Relaxed crystal structures

Bi2HgSe4 (C2/m), relaxed in r2SCAN+rVV10:
{"group": "C2/m", "cell": {"a": 14.625, "b": 4.197, "c": 15.002, "beta": 120.32}, "sites": [["Hg", "2a", 0, 0, 0], ["Hg", "2d", 0, 0.5, 0.5], ["Bi", "4i", 0.3542, 0, 0.1288], ["Bi", "4i", 0.7128, 0, 0.3632], ["Se", "4i", 0.0188, 0, 0.1748], ["Se", "4i", 0.1235, 0, 0.4366], ["Se", "4i", 0.696, 0, 0.0764], ["Se", "4i", 0.3335, 0, 0.3278]]}

Bi2HgSe4 (C2/m), relaxed in r2SCAN+rVV10:
{"group": "C2/m", "cell": {"a": 14.758, "b": 4.221, "c": 7.61, "beta": 112.43}, "sites": [["Hg", "2a", 0, 0, 0], ["Bi", "4i", 0.7555, 0, 0.2283], ["Se", "4i", 0.1393, 0, 0.3163], ["Se", "4i", 0.3744, 0, 0.1422]]}

Bi2HgSe4 (C2/m), relaxed in r2SCAN+rVV10:
{"group": "C2/m", "cell": {"a": 14.839, "b": 4.161, "c": 8.216, "beta": 122.86}, "sites": [["Bi", "4i", 0.3633, 0, 0.4824], ["Hg", "2a", 0, 0, 0], ["Se", "4i", 0.0249, 0, 0.7242], ["Se", "4i", 0.3007, 0, 0.7365]]}

HgSb2Se4 (C2/m), relaxed in r2SCAN+rVV10:
{"group": "C2/m", "cell": {"a": 14.878, "b": 4.094, "c": 15.271, "beta": 122.98}, "sites": [["Hg", "2a", 0, 0, 0], ["Hg", "2d", 0, 0.5, 0.5], ["Sb", "4i", 0.3596, 0, 0.1275], ["Sb", "4i", 0.7171, 0, 0.37], ["Se", "4i", 0.0152, 0, 0.1701], ["Se", "4i", 0.1242, 0, 0.4343], ["Se", "4i", 0.6988, 0, 0.0686], ["Se", "4i", 0.3244, 0, 0.3287]]}

Bi2HgSe4 (Cmc21), relaxed in r2SCAN+rVV10:
{"group": "Cmc2_1", "cell": {"a": 4.178, "b": 14.78, "c": 12.915}, "sites": [["Hg", "4a", 0, 0.8864, 0], ["Bi", "4a", 0, 0.1729, 0.1311], ["Bi", "4a", 0, 0.3988, 0.3646], ["Se", "4a", 0, 0.814, 0.1744], ["Se", "4a", 0, 0.7684, 0.4303], ["Se", "4a", 0, 0.5458, 0.0689], ["Se", "4a", 0, 0.0361, 0.3283]]}

Hg2SnSe4 (Pmn21), relaxed in r2SCAN+rVV10:
{"group": "Pmn2_1", "cell": {"a": 8.287, "b": 7.12, "c": 6.78}, "sites": [["Hg", "4b", 0.2544, 0.3165, 0], ["Sn", "2a", 0, 0.1784, 0.4992], ["Se", "4b", 0.2687, 0.3229, 0.3945], ["Se", "2a", 0, 0.1207, 0.8698], ["Se", "2a", 0, 0.8599, 0.3251]]}

Hg2SnSe4 (Pc), relaxed in r2SCAN+rVV10:
{"group": "Pn", "cell": {"a": 8.214, "b": 7.077, "c": 6.787, "beta": 89.42}, "sites": [["Sn", "2a", 0, 0.1664, 0.5], ["Hg", "2a", 0, 0.8458, 0.0023], ["Hg", "2a", 0.2459, 0.3267, -0.0004], ["Se", "2a", 0.243, 0.367, 0.3932], ["Se", "2a", 0.7587, 0.3214, 0.3322], ["Se", "2a", 0.0309, 0.8225, 0.394], ["Se", "2a", 0.462, 0.8, 0.3734]]}

Hg2SnSe4 (Pmn21), relaxed in r2SCAN:
{"group": "Pmn2_1", "cell": {"a": 8.444, "b": 7.177, "c": 6.845}, "sites": [["Hg", "4b", 0.2539, 0.3193, 0], ["Sn", "2a", 0, 0.1776, 0.5002], ["Se", "4b", 0.263, 0.3213, 0.3938], ["Se", "2a", 0, 0.1302, 0.8699], ["Se", "2a", 0, 0.8571, 0.3355]]}

Hg2SnSe4 (I-42m), relaxed in r2SCAN+rVV10:
{"group": "I-42m", "cell": {"a": 5.975, "c": 11.348}, "sites": [["Sn", "2a", 0, 0, 0], ["Hg", "4d", 0, 0.5, 0.25], ["Se", "8i", 0.2656, 0.2656, 0.1073]]}

Hg2SnSe4 (P-42m), relaxed in r2SCAN+rVV10:
{"group": "P-42m", "cell": {"a": 5.966, "c": 5.65}, "sites": [["Sn", "1a", 0, 0, 0], ["Hg", "2f", 0.5, 0, 0.5], ["Se", "4n", 0.2675, 0.2675, 0.2125]]}
